Relaxed point defects in Ga2MgGeN4 (Pmn21)

Each is one defect in a periodic cell, named by the atoms that it adds and removes. Nearby atoms may have rearranged, and its site needn't be the most stable one. Unless it was free, the lattice is the bulk crystal's, which may come from another functional.

Ga in place of one N atom (Ga17Ge8Mg8N31, charge +1, atomic moments summing to 0.7 μB), loosely relaxed in r2SCAN:
64
Lattice="6.4745 5.5063 -5.1785 6.4745 -5.5063 -5.1785 -6.4745 5.5063 -5.1785" pbc="T T T"
N 6.476 4.6 -13.744
Ga 4.909 3.73 -13.006
Ga 8.043 3.731 -13.008
N 6.477 1.092 -11.061
N 1.755 3.708 -10.996
N 4.846 3.754 -11.009
N 8.102 3.763 -11.01
N 1.771 9.164 -10.976
N 3.215 0.819 -10.932
N 9.738 0.822 -10.933
N 3.164 6.374 -10.905
Ga 4.754 1.789 -10.465
Ga 8.198 1.792 -10.465
Ga 1.618 1.87 -10.41
Ge 3.262 4.586 -10.361
Ga 1.594 7.36 -10.33
Mg 6.474 3.455 -9.72
N 3.24 -0.985 -8.469
N 9.714 -0.984 -8.468
N -1.528 1.878 -8.493
N 1.531 1.877 -8.492
N 5.011 1.961 -8.508
N 7.942 1.962 -8.509
N 3.221 4.501 -8.489
N -1.514 7.372 -8.388
N 1.519 7.373 -8.388
N 6.477 -0.787 -8.302
N 0.002 4.699 -8.298
N 6.477 4.672 -8.104
Ge 0.001 0.899 -7.958
Mg 3.245 0.977 -7.82
Ge 6.477 1.009 -7.792
Mg 9.708 0.977 -7.82
Ga -1.59 3.673 -7.793
Ga 1.594 3.672 -7.793
Mg 3.228 6.429 -7.813
Ge 0.003 6.492 -7.767
Ga 4.855 -1.765 -7.744
Ga 8.098 -1.764 -7.743
Ga 4.77 3.73 -7.687
Ga 8.183 3.73 -7.688
N 6.476 -4.398 -5.929
N 6.478 1.077 -5.922
N 4.722 -1.797 -5.819
N -1.7 3.648 -5.826
N 1.706 3.649 -5.826
N 4.709 3.659 -5.797
Ga 0.01 0.323 -5.732
N 3.318 0.87 -5.726
Mg 6.477 4.623 -5.411
Ga 4.861 -3.634 -5.232
Ge 3.216 -0.917 -5.182
Mg 6.476 -0.88 -5.216
Ga 4.888 1.854 -5.151
Ge -3.214 4.542 -5.154
Ge 3.219 4.544 -5.154
Mg 0.003 4.607 -5.208
Ga -1.757 1.853 -5.078
Ga 1.764 1.857 -5.076
N 3.257 -1.005 -3.311
N -1.55 1.911 -3.159
N 1.557 1.913 -3.156
Mg 3.252 0.922 -2.633
Ge 0.004 1.025 -2.615

Ga in place of one N atom (Ga17Ge8Mg8N31, charge +5, atomic moments summing to 0.6 μB), loosely relaxed in r2SCAN:
64
Lattice="6.4745 5.5063 -5.1785 6.4745 -5.5063 -5.1785 -6.4745 5.5063 -5.1785" pbc="T T T"
N 6.471 4.667 -13.448
Ga 4.834 3.735 -12.908
Ga 8.109 3.736 -12.908
N 6.472 1.062 -11.059
N 4.698 3.684 -10.987
N 8.245 3.683 -10.987
N 1.75 9.212 -10.979
N 3.298 0.814 -10.895
N 9.645 0.814 -10.895
N 1.615 3.637 -10.871
N 3.222 6.353 -10.871
Ga 1.712 1.703 -10.474
Mg 6.472 4.575 -10.356
Ga 1.636 7.393 -10.37
Ga 4.822 1.877 -10.349
Ga 8.122 1.876 -10.348
Ge 3.205 4.564 -10.318
Ga -0.004 3.217 -9.313
N -1.419 1.922 -8.457
N 1.412 1.922 -8.457
N 3.254 4.505 -8.454
N 3.244 -1.009 -8.436
N 9.698 -1.01 -8.435
N 4.925 1.918 -8.431
N 8.017 1.917 -8.431
N -1.539 7.393 -8.42
N 1.534 7.394 -8.42
N 6.471 4.699 -8.285
N 6.471 -0.769 -8.16
Ga 4.842 -1.847 -7.792
Ga 8.101 -1.848 -7.792
Mg 3.271 0.916 -7.777
Mg 9.671 0.915 -7.777
Ge 6.471 1.14 -7.827
Mg 3.213 6.428 -7.793
Ge -0.003 0.897 -7.661
Ga 4.898 3.73 -7.735
Ga 8.044 3.73 -7.735
Ge -0.002 6.798 -7.688
Ga -1.956 3.559 -7.556
Ga 1.948 3.559 -7.556
Mg 6.47 -0.676 -6.025
N 6.471 1.256 -5.951
N 6.471 -4.471 -5.854
N -0.003 1.03 -5.832
N 4.719 3.706 -5.801
N 4.852 -1.87 -5.694
N 3.247 0.846 -5.693
N -1.705 3.649 -5.725
N 1.699 3.649 -5.725
Ga 4.755 -3.804 -5.295
Ga 4.832 1.886 -5.191
Mg 6.471 4.573 -5.181
Ge 3.263 -0.943 -5.14
Ga -1.628 1.786 -5.108
Ga 1.623 1.786 -5.108
Ge -3.24 4.555 -5.12
Mg -0.003 4.627 -5.12
Ge 3.234 4.554 -5.12
N 3.213 -1.002 -3.276
N -1.524 1.847 -3.172
N 1.518 1.847 -3.172
Mg 3.256 0.921 -2.615
Ge -0.003 0.967 -2.56

Ga in place of one N atom (Ga17Ge8Mg8N31, charge -1, atomic moments summing to 0.6 μB), loosely relaxed in r2SCAN:
64
Lattice="6.4745 5.5063 -5.1785 6.4745 -5.5063 -5.1785 -6.4745 5.5063 -5.1785" pbc="T T T"
N 6.453 4.718 -13.464
Ga 4.83 3.79 -12.928
Ga 8.076 3.79 -12.928
N 1.771 3.614 -11.072
N 6.451 1.116 -11.02
N 4.741 3.715 -10.992
N 8.164 3.712 -10.992
N 1.679 9.198 -10.995
N 3.231 0.848 -10.916
N 9.674 0.846 -10.917
N 3.177 6.344 -10.849
Ga 4.812 1.878 -10.37
Ga 8.092 1.875 -10.371
Mg 6.453 4.628 -10.372
Ga 1.62 1.83 -10.339
Ge 3.21 4.54 -10.329
Ga 1.58 7.371 -10.322
N 3.231 -0.984 -8.487
N 9.675 -0.983 -8.486
N 3.337 4.448 -8.474
Ga -0.022 4.613 -8.525
N -1.62 1.716 -8.397
N 1.577 1.717 -8.397
N 4.93 1.865 -8.425
N 7.975 1.863 -8.426
N -1.581 7.526 -8.394
N 1.535 7.527 -8.394
N 6.454 4.687 -8.294
N 6.453 -0.858 -8.217
Ga 4.774 -1.886 -7.837
Ga 8.132 -1.886 -7.837
Ge -0.021 1 -7.765
Ge 6.452 1.011 -7.825
Ga 4.899 3.683 -7.75
Ga 8.008 3.681 -7.752
Mg 3.154 6.395 -7.817
Ge -0.023 6.668 -7.754
Mg 3.28 0.89 -7.746
Mg 9.625 0.89 -7.746
Ga -1.818 3.565 -7.728
Ga 1.776 3.567 -7.727
N 6.451 1.119 -5.952
N 6.453 -4.446 -5.872
N 4.661 -1.895 -5.893
N -0.022 1.064 -5.889
Mg 6.452 -0.928 -5.821
N -1.794 3.626 -5.752
N 1.752 3.624 -5.752
N 4.752 3.691 -5.814
N 3.254 0.835 -5.671
Mg -0.021 4.604 -5.295
Ga 4.81 -3.681 -5.161
Ge 3.221 -0.97 -5.151
Ga -1.664 1.801 -5.161
Ga 1.62 1.798 -5.161
Ge -3.28 4.569 -5.169
Ge 3.237 4.569 -5.168
Mg 6.453 4.627 -5.173
Ga 4.847 1.863 -5.143
N 3.095 -1.06 -3.296
N -1.547 1.797 -3.228
N 1.504 1.797 -3.227
Mg 3.276 0.887 -2.637
Ge -0.021 0.961 -2.561

Ga in place of one Mg atom (Ga17Ge8Mg7N32, charge +1), relaxed in r2SCAN:
64
Lattice="6.4745 5.5063 -5.1785 6.4745 -5.5063 -5.1785 -6.4745 5.5063 -5.1785" pbc="T T T"
N 6.476 4.665 -13.461
Ga 4.857 3.676 -12.946
Ga 8.095 3.676 -12.947
N 6.477 1.039 -11.083
N 1.644 3.711 -10.971
N 4.72 3.655 -10.998
N 8.234 3.655 -10.998
N 1.716 9.16 -10.999
N 3.225 0.846 -10.881
N 9.729 0.847 -10.881
N 3.24 6.348 -10.889
Ga 4.845 1.825 -10.355
Ga 8.109 1.826 -10.355
Mg 6.477 4.59 -10.401
Ga 1.642 7.339 -10.351
Ga 1.61 1.826 -10.348
Ge 3.234 4.561 -10.339
N 3.246 -1.045 -8.478
N 9.706 -1.045 -8.478
N 3.237 4.466 -8.474
N -1.51 1.843 -8.408
N 1.514 1.844 -8.408
N 4.966 1.839 -8.401
N 7.987 1.839 -8.402
N 0.002 4.672 -8.375
N -1.517 7.349 -8.411
N 1.521 7.35 -8.411
N 6.477 -0.839 -8.309
N 6.477 4.669 -8.309
Ga 4.876 -1.828 -7.784
Ga 8.077 -1.828 -7.784
Mg 3.237 0.905 -7.8
Mg 9.715 0.905 -7.8
Ge 0.002 0.962 -7.755
Ge 6.477 0.95 -7.779
Ga -1.624 3.662 -7.766
Ga 1.627 3.663 -7.766
Ga 4.871 3.676 -7.771
Ga 8.081 3.676 -7.771
Mg 3.242 6.414 -7.791
Ge 0.002 6.491 -7.774
N 6.477 -4.468 -5.894
N 0.002 1.042 -5.883
N 6.476 0.957 -5.864
N 4.835 -1.796 -5.792
N -1.718 3.673 -5.827
N 1.722 3.674 -5.828
N 4.763 3.654 -5.821
N 3.239 0.842 -5.71
Ga 4.87 -3.682 -5.17
Ge 3.246 -0.945 -5.16
Ga 6.477 -0.892 -5.185
Ga -1.619 1.838 -5.175
Ga 1.624 1.839 -5.176
Ga 4.836 1.833 -5.172
Ge -3.241 4.544 -5.176
Ge 3.245 4.544 -5.176
Mg 0.002 4.604 -5.207
Mg 6.477 4.601 -5.198
N 3.241 -1.041 -3.296
N -1.514 1.85 -3.224
N 1.518 1.85 -3.224
Mg 3.236 0.908 -2.612
Ge 0.002 0.961 -2.59

Ge in place of one N atom (Ga16Ge9Mg8N31, charge +1, atomic moments summing to 1.4 μB), loosely relaxed in r2SCAN:
64
Lattice="6.4745 5.5063 -5.1785 6.4745 -5.5063 -5.1785 -6.4745 5.5063 -5.1785" pbc="T T T"
N 6.471 4.681 -13.464
Ga 4.844 3.758 -12.924
Ga 8.099 3.758 -12.924
N 6.471 1.092 -11.019
N 1.766 3.62 -11.037
N 4.75 3.701 -10.983
N 8.192 3.7 -10.984
N 1.717 9.191 -10.998
N 3.25 0.844 -10.899
N 9.693 0.843 -10.9
N 3.208 6.343 -10.853
Ga 1.634 1.813 -10.352
Ga 4.826 1.871 -10.357
Ga 8.117 1.87 -10.357
Mg 6.471 4.612 -10.374
Ge 3.224 4.541 -10.34
Ga 1.615 7.37 -10.332
N 3.249 -1.017 -8.486
N 9.694 -1.017 -8.486
N 3.273 4.458 -8.464
Ge -0.003 4.583 -8.549
N -1.579 1.715 -8.399
N 1.571 1.716 -8.399
N 4.941 1.873 -8.417
N 8.001 1.873 -8.417
N -1.559 7.477 -8.393
N 1.553 7.477 -8.394
N 6.471 4.682 -8.297
N 6.472 -0.842 -8.191
Ga 4.798 -1.89 -7.821
Ga 8.145 -1.891 -7.821
Mg 3.301 0.86 -7.756
Mg 9.641 0.859 -7.756
Ge 6.471 1.039 -7.806
Ga 4.9 3.691 -7.751
Ga 8.043 3.691 -7.751
Mg 3.199 6.411 -7.793
Ge -0.003 0.948 -7.749
Ga -1.867 3.449 -7.662
Ga 1.861 3.45 -7.663
Ge -0.003 6.712 -7.72
N 6.471 -4.46 -5.868
N 4.702 -1.887 -5.858
Mg 6.471 -0.912 -5.91
N -0.003 1.051 -5.884
N 6.471 1.12 -5.927
N -1.745 3.634 -5.76
N 1.738 3.634 -5.761
N 4.752 3.685 -5.819
N 3.261 0.836 -5.675
Ga 4.833 -3.694 -5.173
Ge 3.243 -0.966 -5.161
Ga 4.854 1.864 -5.153
Ge -3.259 4.569 -5.165
Mg -0.003 4.614 -5.195
Ge 3.252 4.569 -5.165
Mg 6.471 4.608 -5.181
Ga -1.633 1.786 -5.147
Ga 1.627 1.786 -5.147
N 3.196 -1.049 -3.286
N -1.523 1.802 -3.22
N 1.517 1.802 -3.22
Mg 3.269 0.905 -2.615
Ge -0.003 0.958 -2.556

Ge in place of one N atom (Ga16Ge9Mg8N31, charge +3), loosely relaxed in r2SCAN:
64
Lattice="6.4745 5.5063 -5.1785 6.4745 -5.5063 -5.1785 -6.4745 5.5063 -5.1785" pbc="T T T"
N 6.478 4.587 -13.803
Ga 4.909 3.727 -13.071
Ga 8.048 3.725 -13.077
N 6.477 1.103 -11.078
N 1.808 3.703 -10.996
N 4.965 3.901 -11.02
N 7.993 3.898 -11.027
Ge 6.499 5.444 -10.951
N 1.799 9.166 -10.963
N 9.737 0.847 -10.926
N 3.214 0.851 -10.926
N 3.24 6.392 -10.916
Ga 4.776 1.779 -10.476
Ga 8.177 1.78 -10.479
Ga 1.62 1.879 -10.374
Ge 3.288 4.61 -10.351
Ga 1.61 7.366 -10.33
Mg 6.473 3.331 -9.548
N 3.253 -0.986 -8.471
N 9.703 -0.985 -8.469
N 5.018 1.971 -8.518
N 7.932 1.974 -8.521
N 3.217 4.499 -8.492
N -1.516 1.86 -8.443
N 1.516 1.86 -8.441
N -1.524 7.366 -8.386
N 1.531 7.364 -8.389
N 6.478 -0.796 -8.282
N 0.002 4.7 -8.327
Ge -0.001 0.853 -7.994
N 6.477 4.651 -8.018
Mg 3.257 0.977 -7.832
Ge 6.476 0.998 -7.78
Mg 9.693 0.977 -7.837
Ga -1.575 3.683 -7.805
Ga 1.578 3.682 -7.8
Mg 3.24 6.425 -7.809
Ge 0.003 6.485 -7.79
Ga 4.858 -1.774 -7.744
Ga 8.099 -1.773 -7.74
Ga 4.74 3.731 -7.662
Ga 8.213 3.732 -7.663
N 6.476 -4.363 -5.911
N 6.476 1.084 -5.912
N 4.675 -1.807 -5.822
N -1.677 3.68 -5.839
N 1.681 3.669 -5.834
N 4.681 3.66 -5.785
N 3.24 0.886 -5.734
Mg 6.476 4.619 -5.473
Ga 4.857 -3.631 -5.197
Ge 3.195 -0.897 -5.177
Mg 6.478 -0.892 -5.24
Ge -3.203 4.566 -5.153
Mg 0.004 4.634 -5.191
Ge 3.205 4.559 -5.151
Ga -1.791 1.946 -5.067
Ga 1.771 1.926 -5.058
Ga 4.866 1.861 -5.15
N 3.262 -1.007 -3.317
N -1.521 1.892 -3.201
N 1.53 1.896 -3.185
Mg 3.24 0.92 -2.632
Ge 0.004 1.004 -2.587

Ge in place of one N atom (Ga16Ge9Mg8N31, charge +5), loosely relaxed in r2SCAN:
64
Lattice="6.4745 5.5063 -5.1785 6.4745 -5.5063 -5.1785 -6.4745 5.5063 -5.1785" pbc="T T T"
N 6.477 4.748 -13.271
Ga 4.779 3.674 -13.016
Ga 8.176 3.673 -13.015
Ge 6.478 5.107 -11.201
N 6.477 1.104 -11.065
N 1.81 3.72 -11.022
N 4.938 3.809 -10.994
N 8.016 3.809 -10.994
N 3.213 0.839 -10.948
N 9.74 0.84 -10.948
N 3.243 6.383 -10.913
N 1.755 9.18 -10.931
Ga 4.766 1.735 -10.446
Ga 8.187 1.735 -10.446
Ga 1.677 1.911 -10.449
Ge 3.287 4.608 -10.338
Ga 1.603 7.348 -10.344
Mg 6.477 3.209 -9.495
N 3.266 -0.969 -8.482
N 9.688 -0.969 -8.482
N -1.566 1.923 -8.458
N 1.571 1.923 -8.459
N 5.015 1.963 -8.492
N 7.938 1.963 -8.492
N 3.234 4.507 -8.486
N -1.517 7.384 -8.402
N 1.521 7.383 -8.402
N 6.477 -0.791 -8.299
Ge 0.003 1.089 -8.294
N 0.002 4.723 -8.321
N 6.477 4.672 -8.139
Ga 4.879 -1.768 -7.77
Ga 8.075 -1.768 -7.77
Mg 3.282 0.978 -7.814
Ge 6.477 0.985 -7.758
Mg 9.672 0.978 -7.815
Ga -1.592 3.759 -7.791
Ga 1.598 3.759 -7.791
Mg 3.245 6.433 -7.834
Ge 0.002 6.507 -7.775
Ga 4.764 3.746 -7.653
Ga 8.19 3.746 -7.653
N 6.477 1.068 -5.902
N 6.477 -4.401 -5.849
N 4.67 -1.786 -5.843
N -1.694 3.68 -5.843
N 1.7 3.68 -5.843
N 4.724 3.674 -5.753
N 3.237 0.876 -5.734
Mg 6.477 4.602 -5.366
Ga 4.802 -3.596 -5.271
Ge 3.193 -0.899 -5.159
Mg 6.477 -0.89 -5.236
Ga 4.876 1.842 -5.165
Ge -3.214 4.566 -5.164
Mg 0.002 4.625 -5.199
Ge 3.219 4.566 -5.164
Ga -1.807 1.945 -5.092
Ga 1.81 1.945 -5.093
N 3.245 -1 -3.307
N -1.5 1.885 -3.225
N 1.504 1.885 -3.225
Mg 3.233 0.927 -2.656
Ge 0.002 0.986 -2.587

Ge in place of one N atom (Ga16Ge9Mg8N31, charge -1), loosely relaxed in r2SCAN:
64
Lattice="6.4745 5.5063 -5.1785 6.4745 -5.5063 -5.1785 -6.4745 5.5063 -5.1785" pbc="T T T"
N 6.451 4.711 -13.466
Ga 4.831 3.772 -12.925
Ga 8.073 3.775 -12.924
N 1.781 3.605 -11.097
N 6.453 1.126 -11
N 4.74 3.718 -10.987
N 8.165 3.715 -10.987
N 1.679 9.193 -10.994
N 3.228 0.844 -10.912
N 9.679 0.844 -10.914
N 3.175 6.342 -10.848
Ga 4.804 1.883 -10.367
Ga 8.102 1.88 -10.366
Mg 6.452 4.627 -10.368
Ga 1.618 1.838 -10.343
Ge 3.198 4.535 -10.333
Ga 1.571 7.362 -10.326
Ge -0.019 4.615 -8.603
N 3.218 -0.987 -8.484
N 9.686 -0.987 -8.483
N 3.304 4.446 -8.469
N -1.608 1.744 -8.396
N 1.564 1.745 -8.394
N 4.924 1.867 -8.431
N 7.984 1.867 -8.429
N -1.573 7.5 -8.391
N 1.525 7.502 -8.389
N 6.453 4.683 -8.29
N 6.454 -0.851 -8.234
Ga 4.775 -1.881 -7.848
Ga 8.13 -1.883 -7.846
Mg 3.271 0.894 -7.752
Ge -0.022 0.994 -7.766
Ge 6.454 1.02 -7.838
Ga 4.886 3.682 -7.752
Ga 8.022 3.683 -7.753
Mg 3.166 6.399 -7.813
Mg 9.636 0.894 -7.748
Ga -1.797 3.572 -7.687
Ga 1.75 3.574 -7.686
Ge -0.024 6.661 -7.716
N 6.451 1.142 -5.983
N 6.454 -4.449 -5.869
N 4.653 -1.903 -5.92
N -0.022 1.062 -5.89
Mg 6.453 -0.915 -5.82
N 4.75 3.688 -5.815
N 3.255 0.833 -5.673
N -1.797 3.624 -5.731
N 1.753 3.623 -5.731
Mg -0.022 4.608 -5.301
Ga 4.814 -3.67 -5.166
Ge 3.234 -0.973 -5.157
Ga -1.665 1.794 -5.159
Ga 1.622 1.792 -5.159
Ge -3.289 4.567 -5.164
Ge 3.244 4.568 -5.163
Mg 6.452 4.622 -5.179
Ga 4.855 1.855 -5.149
N 3.126 -1.06 -3.293
N -1.544 1.797 -3.229
N 1.501 1.796 -3.229
Mg 3.263 0.891 -2.632
Ge -0.022 0.96 -2.559

Ge in place of one N atom (Ga16Ge9Mg8N31, charge +2, atomic moments summing to 0.7 μB), loosely relaxed in r2SCAN:
64
Lattice="6.4745 5.5063 -5.1785 6.4745 -5.5063 -5.1785 -6.4745 5.5063 -5.1785" pbc="T T T"
N 6.475 4.607 -13.743
Ga 4.903 3.728 -13.021
Ga 8.047 3.73 -13.026
N 6.477 1.087 -11.067
N 1.767 3.695 -10.998
N 4.87 3.789 -11.016
N 8.066 3.818 -11.016
N 1.777 9.164 -10.97
N 3.217 0.827 -10.928
N 9.734 0.834 -10.927
N 3.17 6.371 -10.912
Ga 4.766 1.784 -10.467
Ga 8.182 1.787 -10.466
Ga 1.623 1.868 -10.395
Ge 3.262 4.585 -10.358
Ga 1.592 7.361 -10.329
Mg 6.47 3.444 -9.68
N 3.246 -0.989 -8.469
N 9.707 -0.987 -8.469
N -1.525 1.869 -8.465
N 1.531 1.869 -8.467
N 5.015 1.968 -8.513
N 7.938 1.969 -8.514
N 3.219 4.499 -8.49
N -1.516 7.373 -8.388
N 1.522 7.373 -8.387
N 6.476 -0.791 -8.294
N 0.002 4.698 -8.31
N 6.477 4.668 -8.074
Ge 0.003 0.893 -7.989
Mg 3.261 0.974 -7.828
Ge 6.477 1.008 -7.792
Mg 9.693 0.974 -7.828
Ga -1.584 3.68 -7.795
Ga 1.589 3.68 -7.795
Mg 3.23 6.427 -7.809
Ge 0.003 6.489 -7.774
Ga 4.858 -1.773 -7.747
Ga 8.095 -1.772 -7.745
Ga 4.762 3.73 -7.679
Ga 8.19 3.73 -7.68
N 6.476 -4.387 -5.917
N 6.479 1.077 -5.922
N 4.706 -1.811 -5.821
N -1.693 3.646 -5.829
N 1.701 3.651 -5.829
N 4.703 3.662 -5.791
Ge 0.023 0.276 -5.738
N 3.317 0.871 -5.732
Mg 6.477 4.622 -5.422
Ga 4.856 -3.637 -5.216
Ge 3.217 -0.913 -5.179
Mg 6.475 -0.886 -5.229
Ge -3.212 4.547 -5.153
Mg 0.003 4.609 -5.199
Ge 3.217 4.552 -5.152
Ga -1.806 1.875 -5.08
Ga 1.815 1.882 -5.077
Ga 4.893 1.859 -5.15
N 3.259 -1.008 -3.312
N -1.536 1.898 -3.185
N 1.545 1.901 -3.181
Mg 3.251 0.92 -2.63
Ge 0.004 1.016 -2.597

Ge in place of one N atom (Ga16Ge9Mg8N31, charge +4, atomic moments summing to 0.7 μB), loosely relaxed in r2SCAN:
64
Lattice="6.4745 5.5063 -5.1785 6.4745 -5.5063 -5.1785 -6.4745 5.5063 -5.1785" pbc="T T T"
N 6.477 4.769 -13.472
Ga 4.891 3.755 -12.976
Ga 8.064 3.754 -12.978
N 3.158 0.832 -10.965
N 9.794 0.83 -10.969
N 6.477 1.141 -11.046
N 1.793 3.7 -11.036
N 1.71 9.193 -10.988
N 4.929 3.797 -10.942
N 8.031 3.79 -10.944
N 3.224 6.384 -10.927
Ge 6.486 5.136 -10.553
Ga 4.694 1.734 -10.482
Ga 8.26 1.734 -10.482
Ga 1.601 1.885 -10.411
Ge 3.264 4.598 -10.353
Ga 1.594 7.373 -10.339
Mg 6.476 2.946 -9.518
N 3.231 -0.986 -8.487
N 9.723 -0.986 -8.486
N -1.541 1.929 -8.479
N 1.536 1.925 -8.471
N 4.999 1.916 -8.488
N 7.952 1.916 -8.488
N 3.23 4.524 -8.499
N 6.477 4.68 -8.395
N -1.515 7.423 -8.387
N 1.519 7.423 -8.388
N 6.477 -0.816 -8.31
N 0.002 4.743 -8.307
Ge -0.006 1.094 -7.858
Mg 3.247 6.457 -7.858
Ga 4.856 -1.777 -7.792
Ga 8.099 -1.777 -7.79
Mg 3.242 0.969 -7.835
Mg 9.708 0.969 -7.835
Ga -1.595 3.745 -7.811
Ga 1.598 3.743 -7.809
Ge 0.002 6.532 -7.772
Ge 6.476 0.942 -7.739
Ga 4.76 3.73 -7.705
Ga 8.194 3.73 -7.705
N 6.476 -4.428 -5.959
N 4.69 -1.805 -5.86
N 6.477 1.054 -5.888
N -1.719 3.717 -5.855
N 1.724 3.712 -5.854
N 4.769 3.687 -5.809
N 3.256 0.877 -5.749
Ga 4.875 -3.621 -5.238
Ge 3.218 -0.909 -5.176
Mg 6.478 -0.899 -5.225
Ga 4.886 1.867 -5.159
Ga -1.802 1.961 -5.162
Ga 1.811 1.959 -5.154
Ge -3.258 4.565 -5.172
Mg 0.003 4.641 -5.217
Ge 3.263 4.564 -5.172
Mg 6.477 4.662 -5.211
N 3.248 -0.981 -3.322
N -1.503 1.887 -3.289
N 1.509 1.888 -3.284
Mg 3.232 0.951 -2.675
Ge 0.002 1.016 -2.635

Ge in place of one Mg atom (Ga16Ge9Mg7N32, charge +2), relaxed in r2SCAN:
64
Lattice="6.4745 5.5063 -5.1785 6.4745 -5.5063 -5.1785 -6.4745 5.5063 -5.1785" pbc="T T T"
N 6.476 4.662 -13.451
Ga 4.852 3.679 -12.947
Ga 8.101 3.68 -12.947
N 6.477 1.035 -11.094
N 4.695 3.649 -11
N 8.258 3.648 -11
N 1.593 3.741 -10.953
N 1.712 9.154 -11.001
N 3.218 0.85 -10.876
N 9.736 0.85 -10.876
N 3.242 6.352 -10.892
Ga 4.84 1.821 -10.355
Ga 8.114 1.821 -10.355
Mg 6.477 4.584 -10.41
Ga 1.6 1.804 -10.341
Ge 3.241 4.579 -10.325
Ga 1.663 7.345 -10.343
N 3.251 -1.046 -8.478
N 9.702 -1.046 -8.478
N 3.238 4.469 -8.47
N -1.506 1.843 -8.408
N 1.51 1.843 -8.408
N 4.968 1.838 -8.397
N 7.985 1.838 -8.397
N 0.002 4.676 -8.438
N -1.522 7.351 -8.413
N 1.525 7.351 -8.413
N 6.476 -0.842 -8.311
N 6.476 4.669 -8.317
Ga 4.88 -1.829 -7.806
Ga 8.073 -1.829 -7.806
Mg 3.236 0.903 -7.803
Ge 6.477 0.944 -7.801
Mg 9.717 0.903 -7.803
Ga -1.643 3.648 -7.763
Ga 1.646 3.649 -7.763
Ga 4.878 3.677 -7.772
Ga 8.075 3.677 -7.772
Mg 3.245 6.417 -7.783
Ge 0.002 6.516 -7.78
Ge 0.002 0.959 -7.746
N 6.476 -4.473 -5.896
N 0.002 1.041 -5.878
N 4.887 -1.765 -5.774
N 6.476 0.904 -5.849
N 4.767 3.648 -5.821
N -1.715 3.68 -5.833
N 1.719 3.68 -5.833
N 3.237 0.845 -5.713
Ga 4.878 -3.701 -5.162
Ge 6.478 -0.883 -5.184
Ga -1.614 1.841 -5.174
Ga 1.618 1.842 -5.174
Ga 4.815 1.84 -5.164
Ge -3.244 4.544 -5.178
Ge 3.249 4.544 -5.177
Mg 0.002 4.605 -5.206
Mg 6.477 4.597 -5.19
Ge 3.237 -0.928 -5.147
N 3.241 -1.038 -3.292
N -1.515 1.851 -3.219
N 1.518 1.851 -3.22
Mg 3.233 0.911 -2.604
Ge 0.002 0.957 -2.593

Ge in place of one Mg atom (Ga16Ge9Mg7N32, charge +1, atomic moments summing to 0.8 μB), loosely relaxed in r2SCAN:
64
Lattice="6.4745 5.5063 -5.1785 6.4745 -5.5063 -5.1785 -6.4745 5.5063 -5.1785" pbc="T T T"
N 6.477 4.679 -13.477
Ga 4.867 3.687 -12.948
Ga 8.087 3.687 -12.948
N 6.477 1.051 -11.053
N 1.752 3.675 -11.017
N 4.76 3.661 -11
N 8.194 3.66 -11.001
N 1.715 9.156 -10.998
N 3.234 0.84 -10.886
N 9.719 0.841 -10.886
N 3.246 6.348 -10.887
Ga 1.624 1.811 -10.353
Mg 6.477 4.607 -10.387
Ga 4.843 1.835 -10.348
Ga 8.111 1.835 -10.348
Ge 0.004 4.56 -10.349
Ge 3.278 4.561 -10.342
Ga 1.653 7.34 -10.342
N 3.234 -1.034 -8.488
N 9.719 -1.034 -8.488
N 3.246 4.472 -8.477
N -1.513 1.85 -8.41
N 4.963 1.837 -8.394
N 7.989 1.837 -8.394
N 1.516 1.85 -8.41
N -1.514 7.357 -8.404
N 1.517 7.357 -8.404
N 6.477 -0.848 -8.32
N 0.001 4.699 -8.29
N 6.476 4.671 -8.302
Ga 4.86 -1.834 -7.814
Ga 8.094 -1.834 -7.815
Mg 3.236 0.905 -7.796
Ge 6.476 0.942 -7.789
Mg 9.716 0.904 -7.796
Ge 0.002 0.969 -7.761
Ga -1.641 3.664 -7.755
Ga 1.644 3.664 -7.756
Ga 4.876 3.675 -7.768
Ga 8.077 3.675 -7.768
Mg 3.24 6.419 -7.787
Ge 0.002 6.516 -7.736
N 6.477 -4.466 -5.892
N 0.002 1.046 -5.891
N 6.476 0.955 -5.866
N 4.729 -1.829 -5.837
N -1.723 3.67 -5.821
N 1.727 3.67 -5.821
N 4.764 3.651 -5.82
N 3.234 0.842 -5.708
Ga 4.855 -3.695 -5.174
Ge 3.201 -0.945 -5.164
Ga -1.616 1.836 -5.179
Ga 1.621 1.837 -5.18
Ga 4.826 1.835 -5.163
Ge -3.244 4.544 -5.18
Ge 3.248 4.545 -5.18
Mg 0.002 4.606 -5.218
Mg 6.477 4.599 -5.203
N 3.232 -1.034 -3.298
N -1.513 1.84 -3.231
N 1.517 1.84 -3.232
Mg 3.238 0.913 -2.608
Ge 0.002 0.961 -2.589
